Relaxed structures: P63/mmc Cr2AlC(0001) on P4/nmm ThOS(001)

12 cells of Cr2AlC(0001) on 5 of ThOS(001), with [11-20] along [110]; the film is strained by −0.7% and −4.4% in the plane and +1.2% along its normal. The learned potential PET-MAD placed the film on the substrate, for up to three pairs of terminations. DFT then relaxed up to 6 Å on each side of the interface, with the rest of the substrate held and the rest of the film rigid, and the same atoms of each slab alone.

The interface (24 Al, 24 C, 48 Cr, 40 O, 40 S and 40 Th atoms), relaxed in r2SCAN+rVV10:
216
Lattice="3.9669 3.9669 0 -11.9007 7.9338 0 0 0 51.2" pbc="T T F"
S -1.99 3.97 6.677
S 1.977 3.97 6.677
S -9.924 7.937 6.677
S -5.957 7.937 6.677
S -1.99 7.937 6.677
Th -0.001 1.981 7.806
Th -7.935 5.948 7.806
Th -3.968 5.948 7.806
Th -0.001 5.948 7.806
Th -7.935 9.915 7.806
O -1.981 1.984 9.138
O 1.986 1.984 9.138
O -3.965 3.967 9.136
O 0.002 3.967 9.136
O -5.948 5.951 9.138
O -1.981 5.951 9.138
O -11.898 7.934 9.136
O -7.931 7.934 9.136
O -3.964 7.934 9.136
O -5.948 9.918 9.138
Th -5.95 3.969 10.478
Th -1.983 3.969 10.478
Th 1.984 3.969 10.478
Th -9.916 7.935 10.478
Th -5.95 7.935 10.478
S 0 1.983 11.564
S -7.934 5.95 11.564
S -3.967 5.95 11.564
S 0 5.95 11.564
S -7.934 9.917 11.564
S -5.95 3.967 13.441
S -1.983 3.967 13.441
S 1.983 3.967 13.441
S -9.917 7.934 13.441
S -5.95 7.934 13.441
Th 0 1.983 14.528
Th -7.934 5.95 14.528
Th -3.967 5.95 14.528
Th 0 5.95 14.528
Th -7.934 9.917 14.528
O 0 0 15.879
O -1.983 1.983 15.879
O 1.983 1.983 15.879
O -3.967 3.967 15.879
O 0 3.967 15.879
O -5.95 5.95 15.879
O -1.983 5.95 15.879
O -7.934 7.934 15.879
O -3.967 7.934 15.879
O -5.95 9.917 15.879
Th -5.95 3.967 17.23
Th -1.983 3.967 17.23
Th 1.983 3.967 17.23
Th -9.917 7.934 17.23
Th -5.95 7.934 17.23
S 0 1.983 18.317
S -7.934 5.95 18.317
S -3.967 5.95 18.317
S 0 5.95 18.317
S -7.934 9.917 18.317
S -5.95 3.967 20.194
S -1.983 3.967 20.194
S 1.983 3.967 20.194
S -9.917 7.934 20.194
S -5.95 7.934 20.194
Th 0 1.983 21.281
Th -7.934 5.95 21.281
Th -3.967 5.95 21.281
Th 0 5.95 21.281
Th -7.934 9.917 21.281
O 0 0 22.632
O -1.983 1.983 22.632
O 1.983 1.983 22.632
O -3.967 3.967 22.632
O 0 3.967 22.632
O -5.95 5.95 22.632
O -1.983 5.95 22.632
O -7.934 7.934 22.632
O -3.967 7.934 22.632
O -5.95 9.917 22.632
Th -5.95 3.967 23.983
Th -1.983 3.967 23.983
Th 1.983 3.967 23.983
Th -9.917 7.934 23.983
Th -5.95 7.934 23.983
S 0 1.983 25.07
S -7.934 5.95 25.07
S -3.967 5.95 25.07
S 0 5.95 25.07
S -7.934 9.917 25.07
S -5.95 3.967 26.947
S -1.983 3.967 26.947
S 1.983 3.967 26.947
S -9.917 7.934 26.947
S -5.95 7.934 26.947
Th 0.004 1.979 28.038
Th -3.958 5.941 27.963
Th 0.013 5.937 27.988
Th -7.941 5.958 27.968
Th -7.943 9.925 27.995
O -5.946 5.94 29.331
O -3.958 7.929 29.331
O -2.025 1.98 29.39
O -3.957 3.971 29.401
O 0.003 4.008 29.39
O -1.988 5.938 29.4
O -7.939 7.922 29.402
O -9.872 9.913 29.391
O -5.94 9.921 29.396
O -7.931 11.855 29.391
Th -5.959 3.974 30.64
Th -5.931 7.913 30.632
Th -1.959 3.942 30.684
Th -9.935 7.95 30.7
Th 1.989 3.96 30.82
S 0.003 1.979 31.556
S -7.797 5.806 31.859
S -4.131 6.112 31.899
S -0.107 6.059 32.01
S -7.794 9.777 32.02
Cr -5.897 5.947 33.619
Cr -3.966 7.883 33.613
Cr 0.023 1.959 33.791
Cr -2.661 2.58 33.807
Cr -0.596 4.645 33.807
Cr -3.279 5.263 33.795
Cr -8.568 6.585 33.814
Cr -1.237 7.188 33.787
Cr -6.652 8.635 33.773
Cr -9.192 9.277 33.795
Cr -7.294 11.175 33.795
Cr 1.989 3.962 33.92
C -5.484 7.468 34.749
C -2.16 4.144 34.832
C -4.834 4.822 34.799
C -7.441 5.459 34.794
C -2.838 6.818 34.798
C -10.769 8.785 34.832
C -1.498 1.522 34.892
C 0.461 3.481 34.891
C -8.131 8.132 34.869
C -6.148 10.114 34.869
C -8.792 10.776 34.944
C -0.188 6.138 34.967
Cr -6.359 4.375 35.913
Cr -4.393 6.377 35.903
Cr -6.998 6.994 35.903
Cr -5.01 8.981 35.904
Cr -0.385 0.421 35.994
Cr 1.563 2.369 35.994
Cr -1.078 3.061 35.968
Cr -3.714 3.745 35.961
Cr 0.922 5.027 36.022
Cr -1.762 5.699 35.962
Cr -9.664 7.679 35.959
Cr -7.669 9.651 36.004
Al -5.894 5.892 38.036
Al -8.529 6.545 38.04
Al -3.91 7.876 38.036
Al 0.049 1.934 38.077
Al -2.592 2.603 38.072
Al 2.045 3.904 38.077
Al -0.62 4.575 38.071
Al -3.263 5.246 38.059
Al -1.272 7.222 38.051
Al -6.54 8.522 38.054
Al -9.202 9.188 38.071
Al -7.205 11.184 38.07
Cr -0.405 0.407 40.154
Cr 1.579 2.39 40.154
Cr -1.066 3.051 40.154
Cr -3.71 3.713 40.154
Cr -6.355 4.374 40.154
Cr 0.918 5.035 40.154
Cr -1.727 5.696 40.154
Cr -4.371 6.357 40.154
Cr -7.016 7.018 40.154
Cr -9.661 7.679 40.154
Cr -5.033 9.002 40.154
Cr -7.677 9.663 40.154
C -1.514 1.517 41.261
C 0.47 3.5 41.261
C -2.175 4.161 41.261
C -4.819 4.822 41.261
C -7.464 5.484 41.261
C -0.191 6.145 41.261
C -2.836 6.806 41.261
C -5.481 7.467 41.261
C -8.125 8.128 41.261
C -10.77 8.789 41.261
C -6.142 10.112 41.261
C -8.786 10.773 41.261
Cr 0.022 1.963 42.346
Cr -2.623 2.624 42.346
Cr 2.005 3.947 42.346
Cr -0.639 4.608 42.346
Cr -3.284 5.269 42.346
Cr -5.928 5.93 42.346
Cr -8.573 6.591 42.346
Cr -1.301 7.253 42.346
Cr -3.945 7.914 42.346
Cr -6.59 8.575 42.346
Cr -9.234 9.236 42.346
Cr -7.251 11.219 42.346
Al -0.428 0.43 44.527
Al 1.555 2.414 44.527
Al -1.089 3.075 44.527
Al -3.734 3.736 44.527
Al -6.378 4.397 44.527
Al 0.894 5.058 44.527
Al -1.75 5.719 44.527
Al -4.395 6.381 44.527
Al -7.039 7.042 44.527
Al -9.684 7.703 44.527
Al -5.056 9.025 44.527
Al -7.7 9.686 44.527

The strained slab of P63/mmc Cr2AlC(0001) alone (24 Al, 24 C and 48 Cr atoms), relaxed in r2SCAN+rVV10:
96
Lattice="3.9669 3.9669 0 -11.9007 7.9338 0 0 0 24" pbc="T T F"
Cr 0.046 1.928 6.658
Cr -2.599 2.59 6.658
Cr 2.029 3.912 6.658
Cr -0.615 4.573 6.658
Cr -3.26 5.234 6.658
Cr -5.905 5.896 6.658
Cr -8.549 6.557 6.658
Cr -1.276 7.218 6.658
Cr -3.921 7.879 6.658
Cr -6.566 8.54 6.658
Cr -9.21 9.201 6.658
Cr -7.227 11.185 6.658
C -1.49 1.48 7.701
C 0.494 3.464 7.7
C -2.151 4.125 7.701
C -4.795 4.786 7.701
C -7.44 5.447 7.701
C -0.167 6.108 7.701
C -2.812 6.769 7.7
C -5.456 7.431 7.701
C -8.101 8.092 7.701
C -10.745 8.753 7.701
C -6.117 10.075 7.701
C -8.762 10.736 7.701
Cr -0.385 0.376 8.819
Cr 1.598 2.359 8.819
Cr -1.046 3.021 8.819
Cr -3.691 3.682 8.819
Cr -6.336 4.343 8.819
Cr 0.937 5.004 8.819
Cr -1.708 5.665 8.819
Cr -4.352 6.326 8.819
Cr -6.997 6.987 8.819
Cr -9.641 7.648 8.819
Cr -5.013 8.971 8.819
Cr -7.658 9.632 8.819
Al 0.078 1.896 10.919
Al -2.567 2.557 10.919
Al 2.061 3.88 10.919
Al -0.584 4.541 10.919
Al -3.228 5.202 10.919
Al -5.873 5.863 10.919
Al -8.517 6.524 10.919
Al -1.245 7.185 10.919
Al -3.889 7.846 10.919
Al -6.534 8.508 10.919
Al -9.178 9.169 10.919
Al -7.195 11.152 10.919
Cr -0.382 0.374 13.013
Cr 1.602 2.358 13.013
Cr -1.043 3.019 13.013
Cr -3.687 3.68 13.013
Cr -6.332 4.341 13.013
Cr 0.941 5.002 13.013
Cr -1.704 5.663 13.013
Cr -4.348 6.324 13.013
Cr -6.993 6.986 13.013
Cr -9.638 7.647 13.013
Cr -5.01 8.969 13.013
Cr -7.654 9.63 13.013
C -1.491 1.484 14.119
C 0.493 3.468 14.119
C -2.152 4.129 14.119
C -4.797 4.79 14.119
C -7.441 5.451 14.119
C -0.168 6.112 14.119
C -2.813 6.773 14.119
C -5.458 7.435 14.119
C -8.102 8.096 14.119
C -10.747 8.757 14.119
C -6.119 10.079 14.119
C -8.763 10.74 14.119
Cr 0.045 1.931 15.204
Cr -2.6 2.592 15.204
Cr 2.028 3.914 15.204
Cr -0.616 4.575 15.204
Cr -3.261 5.237 15.204
Cr -5.906 5.898 15.204
Cr -8.55 6.559 15.204
Cr -1.278 7.22 15.204
Cr -3.922 7.881 15.204
Cr -6.567 8.542 15.204
Cr -9.211 9.203 15.204
Cr -7.228 11.187 15.204
Al -0.405 0.398 17.386
Al 1.578 2.381 17.386
Al -1.066 3.042 17.386
Al -3.711 3.703 17.386
Al -6.355 4.365 17.386
Al 0.917 5.026 17.386
Al -1.727 5.687 17.386
Al -4.372 6.348 17.386
Al -7.016 7.009 17.386
Al -9.661 7.67 17.386
Al -5.033 8.993 17.386
Al -7.678 9.654 17.386

The interface (24 Al, 24 C, 48 Cr, 40 O, 40 S and 40 Th atoms), relaxed in r2SCAN+rVV10:
216
Lattice="3.9669 3.9669 0 -11.9007 7.9338 0 0 0 51.2" pbc="T T F"
S -1.99 3.97 6.601
S 1.977 3.97 6.601
S -9.924 7.937 6.601
S -5.957 7.937 6.601
S -1.99 7.937 6.601
Th -0.001 1.981 7.731
Th -7.935 5.948 7.731
Th -3.968 5.948 7.731
Th -0.001 5.948 7.731
Th -7.935 9.915 7.731
O -1.981 1.984 9.062
O 1.986 1.984 9.062
O -3.965 3.967 9.06
O 0.002 3.967 9.06
O -5.948 5.951 9.062
O -1.981 5.951 9.062
O -11.898 7.934 9.06
O -7.931 7.934 9.06
O -3.964 7.934 9.06
O -5.948 9.918 9.062
Th -5.95 3.969 10.402
Th -1.983 3.969 10.402
Th 1.984 3.969 10.402
Th -9.916 7.935 10.402
Th -5.95 7.935 10.402
S 0 1.983 11.488
S -7.934 5.95 11.488
S -3.967 5.95 11.488
S 0 5.95 11.488
S -7.934 9.917 11.488
S -5.95 3.967 13.365
S -1.983 3.967 13.365
S 1.983 3.967 13.365
S -9.917 7.934 13.365
S -5.95 7.934 13.365
Th 0 1.983 14.452
Th -7.934 5.95 14.452
Th -3.967 5.95 14.452
Th 0 5.95 14.452
Th -7.934 9.917 14.452
O 0 0 15.803
O -1.983 1.983 15.803
O 1.983 1.983 15.803
O -3.967 3.967 15.803
O 0 3.967 15.803
O -5.95 5.95 15.803
O -1.983 5.95 15.803
O -7.934 7.934 15.803
O -3.967 7.934 15.803
O -5.95 9.917 15.803
Th -5.95 3.967 17.154
Th -1.983 3.967 17.154
Th 1.983 3.967 17.154
Th -9.917 7.934 17.154
Th -5.95 7.934 17.154
S 0 1.983 18.241
S -7.934 5.95 18.241
S -3.967 5.95 18.241
S 0 5.95 18.241
S -7.934 9.917 18.241
S -5.95 3.967 20.118
S -1.983 3.967 20.118
S 1.983 3.967 20.118
S -9.917 7.934 20.118
S -5.95 7.934 20.118
Th 0 1.983 21.205
Th -7.934 5.95 21.205
Th -3.967 5.95 21.205
Th 0 5.95 21.205
Th -7.934 9.917 21.205
O 0 0 22.556
O -1.983 1.983 22.556
O 1.983 1.983 22.556
O -3.967 3.967 22.556
O 0 3.967 22.556
O -5.95 5.95 22.556
O -1.983 5.95 22.556
O -7.934 7.934 22.556
O -3.967 7.934 22.556
O -5.95 9.917 22.556
Th -5.95 3.967 23.907
Th -1.983 3.967 23.907
Th 1.983 3.967 23.907
Th -9.917 7.934 23.907
Th -5.95 7.934 23.907
S 0 1.983 24.994
S -7.934 5.95 24.994
S -3.967 5.95 24.994
S 0 5.95 24.994
S -7.934 9.917 24.994
S -5.95 3.967 26.871
S -1.983 3.967 26.871
S 1.983 3.967 26.871
S -9.917 7.934 26.871
S -5.95 7.934 26.871
Th -0.002 1.981 27.9
Th -7.934 5.953 27.89
Th -3.964 5.952 27.886
Th 0.005 5.951 27.89
Th -7.927 9.927 27.899
O -1.983 1.975 29.284
O -3.961 3.984 29.274
O 0.004 3.959 29.32
O -5.969 5.956 29.304
O -1.97 5.96 29.296
O -11.89 7.928 29.311
O -3.975 7.932 29.303
O -7.924 7.955 29.34
O -9.906 9.917 29.347
O -5.929 9.93 29.316
Th -5.938 3.97 30.581
Th -1.988 3.974 30.589
Th 1.976 3.977 30.611
Th -9.902 7.944 30.609
Th -5.937 7.928 30.595
S -3.968 5.957 31.741
S 0.033 6.027 31.737
S -0.091 1.907 31.786
S -7.975 5.902 31.843
S -7.788 10.012 31.874
Al -3.397 2.502 33.986
Al 1.29 3.798 34.005
Al -1.489 4.439 33.97
Al -4.078 5.139 33.952
Al -6.735 5.809 33.953
Al -9.349 6.587 34.042
Al -2.098 7.245 33.967
Al -4.887 7.797 33.991
Al -7.36 8.456 33.993
Al -0.755 1.82 34.058
Al -9.996 9.043 34.054
Al -8.077 11.06 34.095
Cr 0.762 2.298 36.043
Cr -4.523 3.626 36.004
Cr 0.09 4.926 35.997
Cr -2.548 5.623 35.985
Cr -5.215 6.262 35.995
Cr -7.846 6.947 36.025
Cr -3.249 8.259 36.006
Cr -5.871 8.945 36.048
Cr -1.89 2.94 36.05
Cr 2.745 4.282 36.097
Cr -10.502 7.591 36.108
Cr -8.513 9.57 36.058
C -0.359 3.407 37.133
C -2.998 4.077 37.115
C -5.653 4.727 37.103
C -1.016 6.055 37.098
C -3.669 6.714 37.1
C -6.303 7.379 37.124
C -4.324 9.366 37.133
C 0.305 0.77 37.187
C 2.288 2.745 37.169
C 1.616 5.388 37.152
C -8.95 8.034 37.167
C -6.974 10.019 37.178
Cr -3.46 2.537 38.225
Cr 1.168 3.859 38.242
Cr -1.471 4.525 38.216
Cr -4.11 5.179 38.208
Cr -6.748 5.834 38.218
Cr -2.127 7.162 38.206
Cr -4.77 7.815 38.223
Cr -7.407 8.474 38.245
Cr -0.808 1.882 38.26
Cr -9.389 6.496 38.26
Cr -10.058 9.146 38.262
Cr -8.083 11.122 38.277
Al 0.72 2.333 40.327
Al -1.925 2.994 40.327
Al -4.569 3.656 40.327
Al 2.703 4.317 40.327
Al 0.059 4.978 40.327
Al -2.586 5.639 40.327
Al -5.23 6.3 40.327
Al -7.875 6.961 40.327
Al -10.52 7.623 40.327
Al -3.247 8.284 40.327
Al -5.891 8.945 40.327
Al -8.536 9.606 40.327
Cr -0.808 1.883 42.431
Cr -3.452 2.544 42.431
Cr 1.176 3.866 42.431
Cr -1.469 4.528 42.431
Cr -4.113 5.189 42.431
Cr -6.758 5.85 42.431
Cr -9.403 6.511 42.431
Cr -2.13 7.172 42.431
Cr -4.775 7.833 42.431
Cr -7.419 8.495 42.431
Cr -10.064 9.156 42.431
Cr -8.08 11.139 42.431
C 0.299 0.774 43.559
C 2.283 2.758 43.559
C -0.362 3.419 43.559
C -3.006 4.08 43.559
C -5.651 4.741 43.559
C 1.622 5.402 43.559
C -1.023 6.064 43.559
C -3.667 6.725 43.559
C -6.312 7.386 43.559
C -8.957 8.047 43.559
C -4.329 9.369 43.559
C -6.973 10.03 43.559
Cr 0.749 2.31 44.62
Cr -1.896 2.971 44.62
Cr -4.541 3.632 44.62
Cr 2.732 4.293 44.62
Cr 0.087 4.954 44.62
Cr -2.557 5.615 44.62
Cr -5.202 6.277 44.62
Cr -7.846 6.938 44.62
Cr -10.491 7.599 44.62
Cr -3.218 8.26 44.62
Cr -5.863 8.921 44.62
Cr -8.508 9.582 44.62

The strained slab of P63/mmc Cr2AlC(0001) alone (24 Al, 24 C and 48 Cr atoms), relaxed in r2SCAN+rVV10:
96
Lattice="3.9669 3.9669 0 -11.9007 7.9338 0 0 0 24" pbc="T T F"
Al -0.748 1.879 6.697
Al -3.393 2.54 6.697
Al 1.236 3.862 6.697
Al -1.409 4.523 6.696
Al -4.054 5.184 6.697
Al -6.698 5.846 6.696
Al -9.343 6.507 6.697
Al -2.07 7.168 6.697
Al -4.715 7.829 6.697
Al -7.359 8.49 6.697
Al -10.004 9.151 6.697
Al -8.021 11.135 6.697
Cr 0.786 2.327 8.798
Cr -1.858 2.988 8.798
Cr -4.503 3.649 8.798
Cr 2.77 4.31 8.798
Cr 0.125 4.972 8.798
Cr -2.519 5.633 8.798
Cr -5.164 6.294 8.798
Cr -7.809 6.955 8.798
Cr -10.453 7.616 8.798
Cr -3.181 8.277 8.798
Cr -5.825 8.938 8.798
Cr -8.47 9.6 8.798
C 0.34 0.789 9.901
C 2.323 2.772 9.901
C -0.321 3.434 9.901
C -2.966 4.095 9.901
C -5.611 4.756 9.901
C 1.662 5.417 9.901
C -0.983 6.078 9.901
C -3.627 6.739 9.901
C -6.272 7.401 9.901
C -8.916 8.062 9.901
C -4.288 9.384 9.901
C -6.933 10.045 9.901
Cr -0.768 1.895 11
Cr -3.412 2.557 11
Cr 1.216 3.879 11
Cr -1.429 4.54 11
Cr -4.073 5.201 11
Cr -6.718 5.862 11
Cr -9.363 6.523 11
Cr -2.09 7.185 11
Cr -4.734 7.846 11
Cr -7.379 8.507 11
Cr -10.024 9.168 11
Cr -8.04 11.152 11
Al 0.758 2.354 13.094
Al -1.887 3.015 13.094
Al -4.532 3.676 13.094
Al 2.741 4.337 13.094
Al 0.096 4.999 13.094
Al -2.548 5.66 13.094
Al -5.193 6.321 13.094
Al -7.837 6.982 13.094
Al -10.482 7.643 13.094
Al -3.209 8.304 13.094
Al -5.854 8.966 13.094
Al -8.499 9.627 13.094
Cr -0.77 1.904 15.198
Cr -3.415 2.565 15.198
Cr 1.213 3.887 15.198
Cr -1.431 4.548 15.198
Cr -4.076 5.21 15.198
Cr -6.72 5.871 15.198
Cr -9.365 6.532 15.198
Cr -2.092 7.193 15.198
Cr -4.737 7.854 15.198
Cr -7.382 8.515 15.198
Cr -10.026 9.176 15.198
Cr -8.043 11.16 15.198
C 0.337 0.795 16.326
C 2.32 2.779 16.326
C -0.324 3.44 16.326
C -2.969 4.101 16.326
C -5.613 4.762 16.326
C 1.659 5.423 16.326
C -0.985 6.084 16.326
C -3.63 6.745 16.326
C -6.274 7.407 16.326
C -8.919 8.068 16.326
C -4.291 9.39 16.326
C -6.936 10.051 16.326
Cr 0.786 2.33 17.386
Cr -1.859 2.992 17.386
Cr -4.503 3.653 17.386
Cr 2.769 4.314 17.386
Cr 0.125 4.975 17.386
Cr -2.52 5.636 17.386
Cr -5.164 6.297 17.386
Cr -7.809 6.958 17.386
Cr -10.454 7.62 17.386
Cr -3.181 8.281 17.386
Cr -5.825 8.942 17.386
Cr -8.47 9.603 17.386
